Relaxed structures: R-3m PtCoO2(0001) on F-43m ZnS(111)A

7 cells of PtCoO2(0001) on 4 of ZnS(111)A, with [5-4-10] along [10-1]; the film is strained by +2.0% and +2.0% in the plane and −0.6% along its normal. The learned potential PET-MAD placed the film on the substrate, for up to three pairs of terminations. DFT then relaxed up to 6 Å on each side of the interface, with the rest of the substrate held and the rest of the film rigid, and the same atoms of each slab alone.

The interface (14 Co, 28 O, 14 Pt, 32 S and 32 Zn atoms), relaxed in r2SCAN+rVV10:
120
Lattice="7.595 0 0 -3.7975 6.5775 0 0 0 50.4" pbc="T T F"
S 1.9 1.062 7.597
S -0.032 4.409 7.599
S 3.834 4.409 7.598
Zn 0.385 2.419 8.531
Zn 3.415 2.419 8.529
Zn 1.9 5.043 8.53
Zn -1.897 5.488 8.472
S -0.017 2.185 10.795
S 3.81 2.186 10.793
S -1.898 5.483 10.817
S 1.898 5.5 10.794
Zn -1.901 3.311 11.573
Zn 1.896 3.291 11.585
Zn -3.78 6.568 11.574
Zn -0.018 6.57 11.573
S 0 0 13.902
S 3.798 0 13.902
S -1.899 3.289 13.902
S 1.899 3.289 13.902
Zn 1.899 1.096 14.677
Zn 5.696 1.096 14.677
Zn 0 4.385 14.677
Zn 3.797 4.385 14.677
S 1.899 1.096 17.003
S 5.696 1.096 17.003
S 0 4.385 17.003
S 3.797 4.385 17.003
Zn 0 2.192 17.778
Zn 3.797 2.192 17.778
Zn -1.899 5.481 17.778
Zn 1.899 5.481 17.778
S 0 2.192 20.103
S 3.797 2.192 20.103
S -1.899 5.481 20.103
S 1.899 5.481 20.103
Zn 0 0 20.879
Zn 3.798 0 20.879
Zn -1.899 3.289 20.879
Zn 1.899 3.289 20.879
S 0 0 23.204
S 3.798 0 23.204
S -1.899 3.289 23.204
S 1.899 3.289 23.204
Zn 1.899 1.096 23.979
Zn 5.696 1.096 23.979
Zn 0 4.385 23.979
Zn 3.797 4.385 23.979
S 5.697 1.095 26.224
S 1.895 1.05 26.332
S -0.034 4.409 26.332
S 3.839 4.4 26.331
Zn -0.033 2.177 27.003
Zn 3.826 2.167 27.003
Zn 1.906 5.516 27.002
Zn -1.897 5.478 27.323
S -0.09 2.147 29.289
S 3.876 2.128 29.29
Zn 1.899 3.285 29.287
S 1.915 5.577 29.288
S -1.895 5.473 29.869
Zn 3.911 0.05 30.482
Zn 7.497 0.061 30.488
Zn 5.691 3.157 30.481
S 1.89 3.294 31.574
Pt 4.517 0.008 32.885
Pt 7.235 0.611 32.888
Pt 5.35 2.641 32.882
Pt 2.409 1.774 33.098
Pt 0.318 3.604 33.105
Pt 2.945 4.502 33.1
Pt -1.881 5.466 33.056
O -1.897 5.478 35.091
O -0.283 0.793 35.176
O 2.464 1.668 35.17
O 5.148 2.642 35.175
O 0.21 3.604 35.173
O 3.016 4.589 35.17
O 0.83 6.423 35.177
Co 1.343 0.468 36.086
Co 4.08 1.396 36.112
Co -0.831 2.34 36.113
Co 1.898 3.286 36.085
Co 4.617 4.214 36.085
Co -0.265 5.177 36.087
Co 2.443 6.122 36.113
O 2.979 0.144 37.045
O 0.827 2.031 37.043
O 3.52 2.987 37.042
O -1.365 3.921 37.045
O 1.346 4.841 37.043
O 4.08 5.793 37.044
O 5.695 1.093 37.062
Pt 2.982 0.153 39.044
Pt 5.694 1.093 39.044
Pt 0.812 2.033 39.044
Pt 3.524 2.973 39.044
Pt -1.358 3.912 39.044
Pt 1.354 4.852 39.044
Pt 4.067 5.791 39.044
O 2.98 0.153 41.015
O 5.692 1.093 41.015
O 0.81 2.032 41.015
O 3.522 2.972 41.015
O -1.36 3.912 41.015
O 1.352 4.851 41.015
O 4.065 5.791 41.015
Co -0.274 0.781 41.989
Co 2.438 1.721 41.989
Co 5.151 2.661 41.989
Co 0.268 3.6 41.989
Co 2.981 4.54 41.989
Co -1.902 5.48 41.989
Co 0.811 6.419 41.989
O 1.354 0.469 42.838
O 4.067 1.409 42.838
O -0.816 2.349 42.838
O 1.897 3.288 42.838
O 4.609 4.228 42.838
O -0.273 5.167 42.838
O 2.439 6.107 42.838

The strained slab of R-3m PtCoO2(0001) alone (14 Co, 28 O and 14 Pt atoms), relaxed in r2SCAN+rVV10:
56
Lattice="7.595 0 0 -3.7975 6.5775 0 0 0 23.04" pbc="T T F"
Pt -0.271 0.782 6.679
Pt 2.442 1.722 6.679
Pt 5.154 2.661 6.68
Pt 0.271 3.601 6.68
Pt 2.984 4.541 6.68
Pt -1.899 5.48 6.679
Pt 0.813 6.42 6.679
O -0.273 0.777 8.703
O 2.44 1.717 8.703
O 5.152 2.656 8.703
O 0.27 3.596 8.703
O 2.982 4.536 8.703
O -1.9 5.475 8.703
O 0.812 6.415 8.703
Co 1.355 0.464 9.645
Co 4.067 1.403 9.645
Co -0.815 2.343 9.645
Co 1.898 3.282 9.645
Co 4.61 4.222 9.645
Co -0.273 5.162 9.645
Co 2.44 6.102 9.645
O 2.982 0.15 10.594
O 5.695 1.09 10.594
O 0.812 2.03 10.594
O 3.525 2.969 10.594
O -1.358 3.909 10.594
O 1.355 4.848 10.594
O 4.067 5.788 10.594
Pt 2.981 0.15 12.595
Pt 5.694 1.09 12.595
Pt 0.811 2.029 12.595
Pt 3.524 2.969 12.595
Pt -1.359 3.909 12.595
Pt 1.354 4.848 12.595
Pt 4.066 5.788 12.595
O 2.979 0.15 14.566
O 5.691 1.089 14.566
O 0.809 2.029 14.566
O 3.522 2.969 14.566
O -1.361 3.908 14.566
O 1.351 4.848 14.566
O 4.064 5.787 14.566
Co -0.275 0.778 15.54
Co 2.438 1.718 15.54
Co 5.15 2.657 15.54
Co 0.268 3.597 15.54
Co 2.98 4.537 15.54
Co -1.902 5.476 15.54
Co 0.81 6.416 15.54
O 1.353 0.466 16.389
O 4.066 1.405 16.389
O -0.817 2.345 16.389
O 1.896 3.285 16.389
O 4.608 4.224 16.389
O -0.274 5.164 16.389
O 2.438 6.104 16.389

The interface (14 Co, 28 O, 14 Pt, 32 S and 32 Zn atoms), relaxed in r2SCAN+rVV10:
120
Lattice="7.595 0 0 -3.7975 6.5775 0 0 0 48" pbc="T T F"
S 1.9 1.062 6.644
S -0.032 4.409 6.646
S 3.834 4.409 6.645
Zn -1.897 5.488 7.519
Zn 0.385 2.419 7.578
Zn 3.415 2.419 7.576
Zn 1.9 5.043 7.576
S -0.017 2.185 9.842
S 3.81 2.186 9.84
S 1.898 5.5 9.841
S -1.898 5.483 9.864
Zn -1.901 3.311 10.62
Zn 1.896 3.291 10.632
Zn -3.78 6.568 10.621
Zn -0.018 6.57 10.62
S 0 0 12.949
S 3.798 0 12.949
S -1.899 3.289 12.949
S 1.899 3.289 12.949
Zn 1.899 1.096 13.724
Zn 5.696 1.096 13.724
Zn 0 4.385 13.724
Zn 3.797 4.385 13.724
S 1.899 1.096 16.05
S 5.696 1.096 16.05
S 0 4.385 16.05
S 3.797 4.385 16.05
Zn 0 2.192 16.825
Zn 3.797 2.192 16.825
Zn -1.899 5.481 16.825
Zn 1.899 5.481 16.825
S 0 2.192 19.15
S 3.797 2.192 19.15
S -1.899 5.481 19.15
S 1.899 5.481 19.15
Zn 0 0 19.925
Zn 3.798 0 19.925
Zn -1.899 3.289 19.925
Zn 1.899 3.289 19.925
S 0 0 22.251
S 3.798 0 22.251
S -1.899 3.289 22.251
S 1.899 3.289 22.251
Zn 1.899 1.096 23.026
Zn 5.696 1.096 23.026
Zn 0 4.385 23.026
Zn 3.797 4.385 23.026
S 5.761 1.068 25.293
S 3.761 4.493 25.337
S 1.859 1.033 25.37
S 0.004 4.377 25.418
Zn 3.731 2.264 25.741
Zn 0.01 2.193 26.248
Zn -1.891 5.413 26.295
Zn 1.85 5.509 26.309
S 4.624 1.905 27.781
S 0.15 2.081 28.59
S -1.965 5.291 28.633
S 1.961 5.466 28.668
S 3.571 1.876 29.525
Zn -1.696 3.161 29.539
Zn 1.771 3.386 29.587
Zn -0.053 6.104 29.699
Zn -3.691 6.528 29.722
O 0.732 0.897 31.483
O -1.434 2.875 31.493
O 1.344 3.765 31.502
O 4.02 4.755 31.526
O -0.788 5.693 31.529
O 5.65 0.033 31.552
O 3.491 1.915 31.681
Co 4.052 0.348 32.536
Co 6.727 1.273 32.465
Co 1.849 2.21 32.494
Co 4.567 3.189 32.507
Co -0.3 4.104 32.462
Co 2.41 5.047 32.475
Co -2.483 5.976 32.477
O 2.387 0.652 33.445
O 0.214 2.534 33.412
O 2.93 3.476 33.444
O -1.911 4.432 33.425
O 0.782 5.33 33.436
O 3.487 6.297 33.428
O 5.136 1.616 33.451
Pt 2.395 0.657 35.422
Pt 5.125 1.603 35.425
Pt 0.227 2.536 35.409
Pt 2.94 3.472 35.422
Pt -1.926 4.42 35.414
Pt 0.777 5.343 35.418
Pt 3.489 6.294 35.415
O 2.406 0.659 37.417
O 5.119 1.599 37.417
O 0.236 2.539 37.417
O 2.949 3.478 37.417
O -1.934 4.418 37.417
O 0.779 5.358 37.417
O 3.491 6.297 37.417
Co 5.661 0.033 38.357
Co 0.779 0.973 38.357
Co 3.491 1.912 38.357
Co -1.391 2.852 38.357
Co 1.321 3.792 38.357
Co 4.034 4.731 38.357
Co -0.849 5.671 38.357
O 4.033 0.347 39.275
O 6.745 1.286 39.275
O 1.863 2.226 39.275
O 4.575 3.165 39.275
O -0.307 4.105 39.275
O 2.405 5.045 39.275
O -2.477 5.984 39.275
Pt 4.02 0.355 41.349
Pt 6.732 1.295 41.349
Pt 1.85 2.235 41.349
Pt 4.562 3.174 41.349
Pt -0.32 4.114 41.349
Pt 2.392 5.054 41.349
Pt -2.49 5.993 41.349

The strained slab of R-3m PtCoO2(0001) alone (14 Co, 28 O and 14 Pt atoms), relaxed in r2SCAN+rVV10:
56
Lattice="7.595 0 0 -3.7975 6.5775 0 0 0 23.04" pbc="T T F"
O 5.677 0.039 6.637
O 0.795 0.978 6.637
O 3.507 1.918 6.637
O -1.375 2.858 6.637
O 1.337 3.797 6.637
O 4.05 4.737 6.637
O -0.833 5.677 6.637
Co 4.05 0.352 7.498
Co 6.763 1.292 7.498
Co 1.88 2.231 7.498
Co 4.592 3.171 7.498
Co -0.29 4.111 7.498
Co 2.422 5.05 7.498
Co -2.46 5.99 7.498
O 2.422 0.665 8.475
O 5.135 1.605 8.475
O 0.252 2.545 8.475
O 2.965 3.484 8.475
O -1.918 4.424 8.476
O 0.795 5.363 8.476
O 3.507 6.303 8.475
Pt 2.422 0.665 10.453
Pt 5.135 1.605 10.453
Pt 0.252 2.545 10.453
Pt 2.965 3.484 10.453
Pt -1.918 4.424 10.453
Pt 0.795 5.364 10.453
Pt 3.507 6.303 10.453
O 2.422 0.665 12.454
O 5.135 1.605 12.454
O 0.252 2.545 12.454
O 2.965 3.484 12.454
O -1.918 4.424 12.454
O 0.795 5.364 12.454
O 3.507 6.303 12.454
Co 5.677 0.039 13.395
Co 0.795 0.979 13.395
Co 3.507 1.918 13.395
Co -1.375 2.858 13.395
Co 1.337 3.798 13.395
Co 4.05 4.737 13.395
Co -0.833 5.677 13.395
O 4.049 0.353 14.312
O 6.761 1.292 14.312
O 1.879 2.232 14.312
O 4.591 3.172 14.312
O -0.291 4.111 14.312
O 2.421 5.051 14.312
O -2.461 5.99 14.312
Pt 4.036 0.361 16.387
Pt 6.748 1.301 16.387
Pt 1.866 2.241 16.387
Pt 4.578 3.18 16.387
Pt -0.304 4.12 16.387
Pt 2.408 5.06 16.387
Pt -2.474 5.999 16.387
